Relaxed structures: Fd-3m HfW2(110) on P63mc AlN(11-20)

2 cells of HfW2(110) on 3 of AlN(11-20), with [1-10] along [1-100]; the film is strained by +0.5% and −1.3% in the plane and +0.5% along its normal. The learned potential PET-MAD placed the film on the substrate, for up to three pairs of terminations. DFT then relaxed up to 6 Å on each side of the interface, with the rest of the substrate held and the rest of the film rigid, and the same atoms of each slab alone.

The interface (72 Al, 20 Hf, 72 N and 40 W atoms), relaxed in r2SCAN+rVV10:
204
Lattice="0 5.3721 0 -14.9154 0 0 0 0 44.8" pbc="T T F"
N -11.808 0.896 6.957
N -6.837 0.896 6.957
N -1.865 0.896 6.957
N -14.293 4.478 6.958
N -9.321 4.478 6.958
N -4.349 4.478 6.958
Al -10.046 0.734 7.128
Al -5.074 0.734 7.128
Al -0.102 0.734 7.128
Al -12.53 4.64 7.125
Al -7.559 4.64 7.125
Al -2.587 4.64 7.125
Al -12.428 1.804 8.44
Al -7.456 1.804 8.44
Al -2.484 1.804 8.44
Al -9.943 3.568 8.439
Al -4.971 3.568 8.439
Al 0.001 3.568 8.439
N -14.324 1.79 8.477
N -9.353 1.79 8.477
N -4.381 1.79 8.477
N -11.838 3.582 8.476
N -6.867 3.582 8.476
N -1.895 3.582 8.476
N -11.853 0.905 10.033
N -6.881 0.905 10.033
N -1.909 0.905 10.033
N -14.338 4.468 10.032
N -9.366 4.468 10.032
N -4.395 4.468 10.032
Al -9.953 0.891 10.052
Al -4.981 0.891 10.052
Al -0.009 0.891 10.052
Al -12.438 4.482 10.051
Al -7.466 4.482 10.051
Al -2.494 4.482 10.051
N -14.333 1.79 11.585
Al -12.438 1.794 11.587
N -9.361 1.79 11.585
Al -7.466 1.794 11.587
N -4.39 1.79 11.585
Al -2.494 1.794 11.587
N -11.848 3.582 11.585
Al -9.952 3.579 11.587
N -6.876 3.582 11.585
Al -4.98 3.579 11.587
N -1.904 3.582 11.585
Al -0.009 3.579 11.587
N -11.849 0.895 13.134
Al -9.952 0.895 13.134
N -6.878 0.895 13.134
Al -4.98 0.895 13.134
N -1.906 0.895 13.134
Al -0.008 0.895 13.134
N -14.335 4.477 13.134
Al -12.438 4.477 13.134
N -9.364 4.477 13.134
Al -7.466 4.477 13.134
N -4.392 4.477 13.134
Al -2.494 4.477 13.134
N -14.335 1.791 14.684
Al -12.438 1.791 14.684
N -9.364 1.791 14.684
Al -7.466 1.791 14.684
N -4.392 1.791 14.684
Al -2.494 1.791 14.684
N -11.849 3.581 14.684
Al -9.952 3.581 14.684
N -6.878 3.581 14.684
Al -4.98 3.581 14.684
N -1.906 3.581 14.684
Al -0.008 3.581 14.684
N -11.849 0.895 16.235
Al -9.952 0.895 16.235
N -6.878 0.895 16.235
Al -4.98 0.895 16.235
N -1.906 0.895 16.235
Al -0.008 0.895 16.235
N -14.335 4.477 16.235
Al -12.438 4.477 16.235
N -9.364 4.477 16.235
Al -7.466 4.477 16.235
N -4.392 4.477 16.235
Al -2.494 4.477 16.235
N -14.335 1.791 17.786
Al -12.438 1.791 17.786
N -9.364 1.791 17.786
Al -7.466 1.791 17.786
N -4.392 1.791 17.786
Al -2.494 1.791 17.786
N -11.849 3.581 17.786
Al -9.952 3.581 17.786
N -6.878 3.581 17.786
Al -4.98 3.581 17.786
N -1.906 3.581 17.786
Al -0.008 3.581 17.786
Al -9.955 0.935 19.342
N -6.875 0.902 19.34
Al -4.978 0.866 19.343
N -1.908 0.854 19.32
Al -0.01 0.884 19.326
Al -2.497 4.437 19.342
N -14.333 4.47 19.34
Al -12.435 4.506 19.343
N -9.366 4.518 19.32
Al -7.468 4.488 19.326
N -11.851 0.933 19.361
N -4.394 4.439 19.361
N -4.39 1.704 20.928
Al -2.493 1.699 20.884
N -14.334 1.78 20.869
Al -7.469 1.814 20.885
Al -12.445 1.868 20.905
N -9.368 1.884 20.866
Al -4.987 3.504 20.905
N -1.91 3.488 20.866
N -6.876 3.592 20.869
Al -0.011 3.558 20.885
N -11.847 3.668 20.928
Al -9.951 3.673 20.884
N -1.864 0.692 22.374
Al -14.893 0.848 22.404
N -6.867 0.922 22.44
Al -9.99 1.075 22.436
Al -2.532 4.298 22.436
N -14.325 4.45 22.44
Al -7.436 4.525 22.404
N -9.321 4.681 22.374
Al -4.983 0.763 22.48
N -11.872 1.046 22.503
N -4.414 4.326 22.503
Al -12.44 4.609 22.48
Al -2.413 1.473 23.923
N -14.309 1.822 23.878
N -9.451 2.066 23.918
N -1.994 3.307 23.918
N -6.852 3.551 23.878
Al -9.87 3.9 23.923
N -4.287 1.515 24.049
Al -7.563 1.785 23.98
Al -0.105 3.587 23.98
N -11.745 3.858 24.049
Al -12.404 2.066 24.073
Al -4.946 3.307 24.073
W -14.52 1.38 25.84
W -7.062 3.992 25.84
Hf -4.436 0.426 25.924
Hf -11.894 4.947 25.924
Hf -9.824 2.185 26.029
Hf -2.366 3.187 26.029
W -7.078 1.204 26.449
W -14.536 4.168 26.449
W -1.595 0.27 27.174
W -9.052 5.103 27.173
W -12.706 2.515 27.277
W -5.248 2.857 27.277
W -3.392 1.495 28.646
W -10.85 3.878 28.646
Hf -13.627 0.002 28.74
W -10.843 1.185 28.653
Hf -8.072 2.648 28.727
Hf -0.614 2.725 28.727
W -3.386 4.187 28.653
Hf -6.169 5.371 28.74
W -1.534 0.06 30.004
W -12.705 2.646 30.018
W -5.247 2.726 30.018
W -8.992 5.313 30.003
Hf -11.782 0.001 31.364
Hf -4.324 0.001 31.364
W -14.579 1.343 31.364
W -7.121 1.343 31.364
Hf -9.917 2.687 31.363
Hf -2.459 2.687 31.363
W -14.578 4.029 31.363
W -7.12 4.029 31.363
W -8.985 0 32.706
W -1.527 0 32.706
W -12.715 2.687 32.707
W -5.257 2.687 32.707
W -10.849 1.343 34.023
W -3.391 1.343 34.023
W -10.849 4.029 34.024
W -3.391 4.029 34.024
Hf -13.648 0.001 34.088
Hf -6.19 0.001 34.088
Hf -8.05 2.686 34.087
Hf -0.593 2.686 34.087
W -8.992 0 35.405
W -1.534 0 35.405
W -12.705 2.687 35.408
W -5.247 2.687 35.408
Hf -11.799 0.004 36.668
Hf -4.341 0.004 36.668
Hf -9.899 2.688 36.665
Hf -2.441 2.688 36.665
W -14.58 1.339 36.826
W -7.122 1.339 36.826
W -14.575 4.023 36.824
W -7.117 4.023 36.824
W -12.531 2.685 37.882
W -5.073 2.685 37.882
W -9.16 5.365 37.88
W -1.703 5.365 37.88

The strained slab of Fd-3m HfW2(110) alone (20 Hf and 40 W atoms), relaxed in r2SCAN+rVV10:
60
Lattice="0 5.3721 0 -14.9154 0 0 0 0 25.6" pbc="T T F"
W -14.609 1.343 6.904
W -7.152 1.343 6.904
W -14.608 4.029 6.903
W -7.151 4.029 6.903
Hf -11.876 0.001 6.97
Hf -4.418 0.001 6.97
Hf -9.884 2.686 6.97
Hf -2.426 2.686 6.97
W -9.004 0 8.115
W -1.546 0 8.115
W -12.756 2.686 8.115
W -5.299 2.686 8.115
Hf -13.701 0.001 9.486
Hf -6.244 0.001 9.486
W -10.88 1.344 9.48
W -3.423 1.344 9.48
Hf -8.059 2.686 9.486
Hf -0.601 2.686 9.486
W -10.88 4.03 9.48
W -3.422 4.03 9.48
W -9.019 0 10.845
W -1.561 0 10.845
W -12.741 2.686 10.846
W -5.284 2.686 10.846
Hf -11.813 0.001 12.176
Hf -4.355 0.001 12.176
W -14.61 1.343 12.175
W -7.152 1.343 12.175
Hf -9.947 2.687 12.175
Hf -2.49 2.687 12.175
W -14.609 4.029 12.175
W -7.151 4.029 12.175
W -9.016 0 13.518
W -1.558 0 13.518
W -12.745 2.687 13.519
W -5.288 2.687 13.519
W -10.88 1.343 14.835
W -3.422 1.343 14.835
W -10.879 4.029 14.836
W -3.422 4.029 14.836
Hf -13.678 0.001 14.899
Hf -6.22 0.001 14.899
Hf -8.081 2.686 14.899
Hf -0.623 2.686 14.899
W -9.022 0 16.217
W -1.564 0 16.217
W -12.736 2.688 16.22
W -5.278 2.688 16.22
Hf -11.829 0.004 17.48
Hf -4.371 0.004 17.48
Hf -9.929 2.688 17.477
Hf -2.471 2.688 17.477
W -14.611 1.339 17.638
W -7.153 1.339 17.638
W -14.605 4.023 17.635
W -7.147 4.023 17.635
W -12.562 2.686 18.694
W -5.104 2.686 18.694
W -9.191 5.366 18.692
W -1.733 5.366 18.692

The interface (72 Al, 20 Hf, 72 N and 40 W atoms), relaxed in r2SCAN+rVV10:
204
Lattice="0 5.3721 0 -14.9154 0 0 0 0 44.8" pbc="T T F"
N -11.808 0.896 6.835
N -6.837 0.896 6.835
N -1.865 0.896 6.835
N -14.293 4.478 6.836
N -9.321 4.478 6.836
N -4.349 4.478 6.836
Al -10.046 0.734 7.006
Al -5.074 0.734 7.006
Al -0.102 0.734 7.006
Al -12.53 4.64 7.003
Al -7.559 4.64 7.003
Al -2.587 4.64 7.003
Al -12.428 1.804 8.318
Al -7.456 1.804 8.318
Al -2.484 1.804 8.318
Al -9.943 3.568 8.317
Al -4.971 3.568 8.317
Al 0.001 3.568 8.317
N -14.324 1.79 8.356
N -9.353 1.79 8.356
N -4.381 1.79 8.356
N -11.838 3.582 8.354
N -6.867 3.582 8.354
N -1.895 3.582 8.354
N -11.853 0.905 9.911
Al -9.953 0.891 9.93
N -6.881 0.905 9.911
Al -4.981 0.891 9.93
N -1.909 0.905 9.911
Al -0.009 0.891 9.93
N -14.338 4.468 9.911
Al -12.438 4.482 9.929
N -9.366 4.468 9.911
Al -7.466 4.482 9.929
N -4.395 4.468 9.911
Al -2.494 4.482 9.929
N -14.333 1.79 11.463
Al -12.438 1.794 11.465
N -9.361 1.79 11.463
Al -7.466 1.794 11.465
N -4.39 1.79 11.463
Al -2.494 1.794 11.465
N -11.848 3.582 11.463
Al -9.952 3.579 11.465
N -6.876 3.582 11.463
Al -4.98 3.579 11.465
N -1.904 3.582 11.463
Al -0.009 3.579 11.465
N -11.849 0.895 13.012
Al -9.952 0.895 13.012
N -6.878 0.895 13.012
Al -4.98 0.895 13.012
N -1.906 0.895 13.012
Al -0.008 0.895 13.012
N -14.335 4.477 13.012
Al -12.438 4.477 13.012
N -9.364 4.477 13.012
Al -7.466 4.477 13.012
N -4.392 4.477 13.012
Al -2.494 4.477 13.012
N -14.335 1.791 14.563
Al -12.438 1.791 14.563
N -9.364 1.791 14.563
Al -7.466 1.791 14.563
N -4.392 1.791 14.563
Al -2.494 1.791 14.563
N -11.849 3.581 14.563
Al -9.952 3.581 14.563
N -6.878 3.581 14.563
Al -4.98 3.581 14.563
N -1.906 3.581 14.563
Al -0.008 3.581 14.563
N -11.849 0.895 16.113
Al -9.952 0.895 16.113
N -6.878 0.895 16.113
Al -4.98 0.895 16.113
N -1.906 0.895 16.113
Al -0.008 0.895 16.113
N -14.335 4.477 16.113
Al -12.438 4.477 16.113
N -9.364 4.477 16.113
Al -7.466 4.477 16.113
N -4.392 4.477 16.113
Al -2.494 4.477 16.113
N -14.335 1.791 17.664
Al -12.438 1.791 17.664
N -9.364 1.791 17.664
Al -7.466 1.791 17.664
N -4.392 1.791 17.664
Al -2.494 1.791 17.664
N -11.849 3.581 17.664
Al -9.952 3.581 17.664
N -6.878 3.581 17.664
Al -4.98 3.581 17.664
N -1.906 3.581 17.664
Al -0.008 3.581 17.664
N -11.855 0.899 19.226
Al -9.958 0.902 19.198
N -6.873 0.908 19.223
Al -4.978 0.897 19.221
N -1.9 0.882 19.207
Al 0 0.886 19.228
N -14.33 4.464 19.223
Al -12.436 4.475 19.221
N -9.358 4.49 19.207
Al -7.457 4.486 19.228
N -4.398 4.473 19.226
Al -2.5 4.47 19.198
N -9.354 1.814 20.724
Al -2.487 1.775 20.745
Al -9.945 3.597 20.745
N -1.896 3.558 20.724
N -14.345 1.763 20.807
Al -12.449 1.794 20.789
Al -7.455 1.813 20.774
N -4.379 1.789 20.773
Al -14.913 3.559 20.774
N -11.836 3.583 20.773
N -6.887 3.609 20.807
Al -4.992 3.578 20.789
Al -9.968 0.925 22.233
Al -2.51 4.447 22.233
N -1.904 0.848 22.308
N -11.844 0.904 22.339
N -6.833 0.929 22.317
Al -4.963 0.888 22.334
N -14.29 4.443 22.317
Al -12.421 4.484 22.333
N -9.362 4.525 22.308
N -4.387 4.468 22.339
Al -14.912 0.848 22.397
Al -7.454 4.524 22.397
N -9.223 1.867 23.687
N -1.766 3.505 23.687
Al -2.564 1.848 23.769
Al -10.022 3.525 23.769
N -4.432 1.831 23.857
Al -7.321 1.884 23.866
Al -14.779 3.488 23.865
N -11.89 3.542 23.857
N -14.332 1.66 23.988
Al -12.446 1.736 23.967
Al -4.989 3.636 23.967
N -6.874 3.712 23.989
W -9.46 0.374 25.061
W -2.002 4.999 25.061
W -4.134 1.343 25.967
W -11.591 4.03 25.967
Hf -14.247 0.242 26.071
Hf -6.789 5.131 26.072
W -11.416 1.362 26.4
Hf -8.728 2.676 26.359
Hf -1.271 2.697 26.359
W -3.958 4.011 26.4
W -5.843 2.578 27.478
W -13.3 2.795 27.478
W -2.12 0.062 27.593
W -9.578 5.31 27.593
Hf -12.402 0.006 28.879
W -7.705 1.308 28.884
W -0.244 1.378 28.871
Hf -10.536 2.692 28.928
Hf -3.078 2.681 28.928
W -7.702 3.995 28.872
W -0.247 4.064 28.884
Hf -4.944 5.367 28.88
W -2.126 0.008 30.236
W -13.32 2.697 30.227
W -5.862 2.675 30.227
W -9.583 5.364 30.236
Hf -14.249 0.001 31.575
Hf -6.791 0.001 31.575
W -11.452 1.343 31.575
W -3.994 1.343 31.575
Hf -8.656 2.687 31.576
Hf -1.198 2.687 31.576
W -11.453 4.029 31.576
W -3.995 4.029 31.576
W -9.584 0 32.907
W -2.126 0 32.907
W -13.309 2.685 32.91
W -5.851 2.685 32.91
W -7.696 4.016 34.248
W -0.238 4.016 34.248
W -7.696 1.355 34.251
W -0.238 1.355 34.251
Hf -10.552 2.686 34.275
Hf -3.094 2.686 34.275
Hf -12.381 5.371 34.293
Hf -4.923 5.371 34.293
W -9.579 0 35.548
W -2.121 0 35.548
W -13.302 2.686 35.712
W -5.844 2.686 35.712
Hf -14.303 0.002 36.818
Hf -6.845 0.002 36.818
Hf -8.724 2.686 36.831
Hf -1.266 2.686 36.831
W -11.466 4.008 36.947
W -4.008 4.008 36.947
W -11.463 1.364 36.952
W -4.005 1.364 36.952
W -9.535 5.371 38.017
W -2.078 5.371 38.017

The strained slab of Fd-3m HfW2(110) alone (20 Hf and 40 W atoms), relaxed in r2SCAN+rVV10:
60
Lattice="0 5.3721 0 -14.9154 0 0 0 0 25.92" pbc="T T F"
W -9.506 0 6.487
W -2.048 0 6.487
W -11.439 1.357 7.584
W -3.981 1.357 7.584
W -11.439 4.015 7.585
W -3.981 4.015 7.585
Hf -14.251 0 7.675
Hf -6.793 0 7.675
Hf -8.698 2.686 7.697
Hf -1.24 2.686 7.697
W -13.253 2.686 8.857
W -5.795 2.686 8.857
W -9.57 0 8.97
W -2.112 0 8.97
Hf -12.353 0 10.253
Hf -4.895 0 10.253
W -7.678 1.346 10.277
W -0.221 1.346 10.277
Hf -10.509 2.686 10.269
Hf -3.051 2.686 10.269
W -7.678 4.025 10.277
W -0.22 4.025 10.277
W -9.552 0 11.632
W -2.094 0 11.632
W -13.275 2.686 11.615
W -5.818 2.686 11.615
Hf -14.208 0 12.961
Hf -6.75 0 12.961
W -11.411 1.343 12.96
W -3.954 1.343 12.96
Hf -8.615 2.686 12.962
Hf -1.158 2.686 12.962
W -11.412 4.028 12.961
W -3.955 4.028 12.961
W -13.268 2.685 14.296
W -5.811 2.685 14.296
W -9.543 5.371 14.292
W -2.085 5.371 14.292
W -7.656 1.354 15.636
W -0.198 1.354 15.636
W -7.655 4.015 15.634
W -0.198 4.015 15.634
Hf -10.511 2.685 15.66
Hf -3.054 2.685 15.66
Hf -12.34 5.371 15.678
Hf -4.883 5.371 15.678
W -9.538 5.371 16.933
W -2.081 5.371 16.933
W -13.262 2.685 17.097
W -5.804 2.685 17.097
Hf -14.262 0.002 18.203
Hf -6.804 0.002 18.203
Hf -8.683 2.685 18.216
Hf -1.226 2.685 18.216
W -11.423 1.363 18.337
W -3.965 1.363 18.337
W -11.426 4.007 18.332
W -3.968 4.007 18.332
W -9.495 5.371 19.403
W -2.037 5.371 19.403

The interface (72 Al, 20 Hf, 72 N and 40 W atoms), relaxed in r2SCAN+rVV10:
204
Lattice="0 5.3721 0 -14.9154 0 0 0 0 44.8" pbc="T T F"
N -11.808 0.896 7.175
N -6.837 0.896 7.175
N -1.865 0.896 7.175
N -14.293 4.478 7.176
N -9.321 4.478 7.176
N -4.349 4.478 7.176
Al -10.046 0.734 7.346
Al -5.074 0.734 7.346
Al -0.102 0.734 7.346
Al -12.53 4.64 7.343
Al -7.559 4.64 7.343
Al -2.587 4.64 7.343
N -14.324 1.79 8.696
Al -12.428 1.804 8.658
N -9.353 1.79 8.696
Al -7.456 1.804 8.658
N -4.381 1.79 8.696
Al -2.484 1.804 8.658
N -11.838 3.582 8.694
Al -9.943 3.568 8.657
N -6.867 3.582 8.694
Al -4.971 3.568 8.657
N -1.895 3.582 8.694
Al 0.001 3.568 8.657
N -11.853 0.905 10.251
Al -9.953 0.891 10.27
N -6.881 0.905 10.251
Al -4.981 0.891 10.27
N -1.909 0.905 10.251
Al -0.009 0.891 10.27
N -14.338 4.468 10.251
Al -12.438 4.482 10.269
N -9.366 4.468 10.251
Al -7.466 4.482 10.269
N -4.395 4.468 10.251
Al -2.494 4.482 10.269
N -14.333 1.79 11.803
Al -12.438 1.794 11.806
N -9.361 1.79 11.803
Al -7.466 1.794 11.806
N -4.39 1.79 11.803
Al -2.494 1.794 11.806
N -11.848 3.582 11.803
Al -9.952 3.579 11.805
N -6.876 3.582 11.803
Al -4.98 3.579 11.805
N -1.904 3.582 11.803
Al -0.009 3.579 11.805
N -11.849 0.895 13.352
Al -9.952 0.895 13.352
N -6.878 0.895 13.352
Al -4.98 0.895 13.352
N -1.906 0.895 13.352
Al -0.008 0.895 13.352
N -14.335 4.477 13.352
Al -12.438 4.477 13.352
N -9.364 4.477 13.352
Al -7.466 4.477 13.352
N -4.392 4.477 13.352
Al -2.494 4.477 13.352
N -14.335 1.791 14.903
Al -12.438 1.791 14.903
N -9.364 1.791 14.903
Al -7.466 1.791 14.903
N -4.392 1.791 14.903
Al -2.494 1.791 14.903
N -11.849 3.581 14.903
Al -9.952 3.581 14.903
N -6.878 3.581 14.903
Al -4.98 3.581 14.903
N -1.906 3.581 14.903
Al -0.008 3.581 14.903
N -11.849 0.895 16.453
Al -9.952 0.895 16.453
N -6.878 0.895 16.453
Al -4.98 0.895 16.453
N -1.906 0.895 16.453
Al -0.008 0.895 16.453
N -14.335 4.477 16.453
Al -12.438 4.477 16.453
N -9.364 4.477 16.453
Al -7.466 4.477 16.453
N -4.392 4.477 16.453
Al -2.494 4.477 16.453
N -14.335 1.791 18.004
Al -12.438 1.791 18.004
N -9.364 1.791 18.004
Al -7.466 1.791 18.004
N -4.392 1.791 18.004
Al -2.494 1.791 18.004
N -11.849 3.581 18.004
Al -9.952 3.581 18.004
N -6.878 3.581 18.004
Al -4.98 3.581 18.004
N -1.906 3.581 18.004
Al -0.008 3.581 18.004
N -11.851 0.86 19.545
Al -4.987 0.925 19.546
Al -12.444 4.447 19.546
N -4.394 4.512 19.545
Al -9.952 0.875 19.552
N -6.883 0.917 19.57
N -1.899 0.913 19.563
Al -0.002 0.883 19.568
N -14.341 4.455 19.57
N -9.356 4.459 19.563
Al -7.46 4.489 19.568
Al -2.495 4.497 19.552
N -4.381 1.878 21.041
N -11.838 3.494 21.041
N -14.336 1.745 21.144
Al -12.439 1.715 21.115
N -9.365 1.747 21.119
Al -7.467 1.825 21.131
Al -2.492 1.839 21.1
Al -9.95 3.532 21.1
Al -0.009 3.547 21.131
N -6.878 3.627 21.144
N -1.907 3.625 21.119
Al -4.981 3.657 21.115
N -11.835 0.72 22.628
Al -4.98 1.044 22.587
Al -12.437 4.328 22.587
N -4.378 4.652 22.628
Al -9.95 0.808 22.654
Al -0.011 0.826 22.71
N -6.847 0.968 22.683
N -1.898 0.967 22.676
N -14.305 4.404 22.683
N -9.356 4.405 22.676
Al -7.468 4.546 22.711
Al -2.493 4.564 22.654
N -4.353 2.125 23.958
N -11.81 3.247 23.958
Al -12.494 1.387 24.237
N -9.243 1.65 24.179
Al -2.464 1.963 24.202
Al -9.921 3.409 24.202
N -1.786 3.722 24.179
Al -5.036 3.985 24.237
N -14.351 1.643 24.275
Al -7.34 1.904 24.279
Al -14.798 3.468 24.279
N -6.894 3.729 24.275
W -9.093 0.258 25.7
W -1.634 5.114 25.7
W -4.73 2.056 25.874
W -12.187 3.316 25.874
W -14.392 1.451 26.616
W -6.933 3.921 26.615
W -6.973 1.239 26.969
W -14.43 4.132 26.969
Hf -11.572 0.256 27.169
Hf -2.249 2.565 27.154
Hf -9.706 2.807 27.154
Hf -4.114 5.116 27.168
W -1.343 0.008 28.329
W -8.801 5.364 28.329
W -5.111 2.588 28.372
W -12.569 2.784 28.372
Hf -13.484 0.051 29.687
W -3.218 1.295 29.738
W -10.665 1.394 29.736
Hf -7.871 2.677 29.674
Hf -0.413 2.695 29.674
W -3.207 3.978 29.736
W -10.676 4.077 29.738
Hf -6.026 5.321 29.687
W -8.816 0 31.046
W -1.359 0 31.046
W -12.544 2.685 31.045
W -5.087 2.685 31.045
Hf -11.613 0 32.388
Hf -4.155 0 32.388
W -14.409 1.342 32.388
W -6.952 1.342 32.388
Hf -9.748 2.686 32.387
Hf -2.29 2.686 32.387
W -14.408 4.029 32.387
W -6.951 4.029 32.387
W -8.82 0 33.715
W -1.362 0 33.715
W -12.537 2.686 33.713
W -5.08 2.686 33.713
Hf -13.509 0 35.078
Hf -6.051 0 35.078
W -10.678 1.343 35.082
W -3.22 1.343 35.082
Hf -7.848 2.685 35.078
Hf -0.39 2.685 35.078
W -10.678 4.029 35.083
W -3.22 4.029 35.083
W -8.812 0 36.485
W -1.355 0 36.485
W -12.536 2.687 36.478
W -5.078 2.687 36.478
Hf -11.663 0.001 37.565
Hf -4.205 0.001 37.565
Hf -9.688 2.688 37.567
Hf -2.23 2.688 37.567
W -14.404 1.345 37.654
W -6.946 1.345 37.654
W -14.402 4.027 37.656
W -6.945 4.027 37.656

The strained slab of Fd-3m HfW2(110) alone (20 Hf and 40 W atoms), relaxed in r2SCAN+rVV10:
60
Lattice="0 5.3721 0 -14.9154 0 0 0 0 25.6" pbc="T T F"
W -12.389 2.684 6.896
W -4.931 2.684 6.896
W -8.91 5.369 6.897
W -1.452 5.369 6.897
W -14.379 1.341 7.984
W -6.921 1.341 7.984
W -14.378 4.027 7.985
W -6.92 4.027 7.985
Hf -9.717 2.684 8.12
Hf -2.259 2.684 8.12
Hf -11.582 5.37 8.12
Hf -4.124 5.37 8.12
W -12.51 2.684 9.378
W -5.053 2.684 9.378
W -8.788 5.37 9.378
W -1.331 5.37 9.378
Hf -7.847 2.684 10.725
Hf -0.39 2.684 10.725
Hf -13.452 5.37 10.725
Hf -5.994 5.37 10.725
W -10.649 1.341 10.762
W -3.192 1.341 10.762
W -10.649 4.027 10.762
W -3.192 4.027 10.762
W -12.513 2.683 12.083
W -5.056 2.683 12.083
W -8.785 5.37 12.083
W -1.328 5.37 12.083
W -14.378 1.34 13.425
W -6.921 1.34 13.425
Hf -9.716 2.684 13.425
Hf -2.259 2.684 13.425
W -14.377 4.027 13.424
W -6.92 4.027 13.424
Hf -11.581 5.371 13.426
Hf -4.124 5.371 13.426
W -12.506 2.684 14.75
W -5.048 2.684 14.75
W -8.789 5.37 14.753
W -1.331 5.37 14.753
W -10.646 1.341 16.12
W -3.189 1.341 16.12
Hf -7.817 2.683 16.115
Hf -0.359 2.683 16.115
W -10.646 4.027 16.12
W -3.189 4.027 16.12
Hf -13.478 5.37 16.115
Hf -6.02 5.37 16.115
W -12.505 2.685 17.516
W -5.047 2.685 17.516
W -8.781 5.37 17.523
W -1.324 5.37 17.523
Hf -9.656 2.686 18.604
Hf -2.199 2.686 18.604
Hf -11.632 5.371 18.603
Hf -4.174 5.371 18.603
W -14.373 1.343 18.692
W -6.915 1.343 18.692
W -14.371 4.025 18.693
W -6.914 4.025 18.693
